Relaxed structures: LiAgGa2Te4

In LiAgGa2Te4, every Ga atom was replaced by Al, Sc or In. Each began in the structure of LiAgGa2Te4, and the atoms and the lattice relaxed within its symmetry.

LiAgAl2Te4 (I-4), relaxed in r2SCAN:
{"group": "I-4", "cell": {"a": 6.376, "c": 11.962}, "sites": [["Ag", "2d", 0, 0.5, 0.75], ["Al", "2b", 0, 0, 0.5], ["Al", "2c", 0, 0.5, 0.25], ["Li", "2a", 0, 0, 0], ["Te", "8g", 0.2297, 0.2532, 0.3769]]}

LiAgSc2Te4 (I-4), relaxed in PBEsol:
{"group": "I-4", "cell": {"a": 6.398, "c": 12.744}, "sites": [["Ag", "2d", 0, 0.5, 0.75], ["Li", "2a", 0, 0, 0], ["Sc", "2b", 0, 0, 0.5], ["Sc", "2c", 0, 0.5, 0.25], ["Te", "8g", 0.2488, 0.751, 0.1243]]}

LiAgIn2Te4 (I-4), held on the lattice of LiAgGa2Te4, relaxed in r2SCAN:
{"group": "I-4", "cell": {"a": 6.363, "c": 11.982}, "sites": [["Ag", "2d", 0, 0.5, 0.75], ["In", "2b", 0, 0, 0.5], ["In", "2c", 0, 0.5, 0.25], ["Li", "2a", 0, 0, 0], ["Te", "8g", 0.2384, 0.2425, 0.879]]}

LiAgIn2Te4 (I-4), held on the lattice of LiAgGa2Te4, relaxed in PBEsol:
{"group": "I-4", "cell": {"a": 6.28, "c": 11.959}, "sites": [["Ag", "2d", 0, 0.5, 0.75], ["In", "2b", 0, 0, 0.5], ["In", "2c", 0, 0.5, 0.25], ["Li", "2a", 0, 0, 0], ["Te", "8g", 0.2342, 0.2425, 0.879]]}
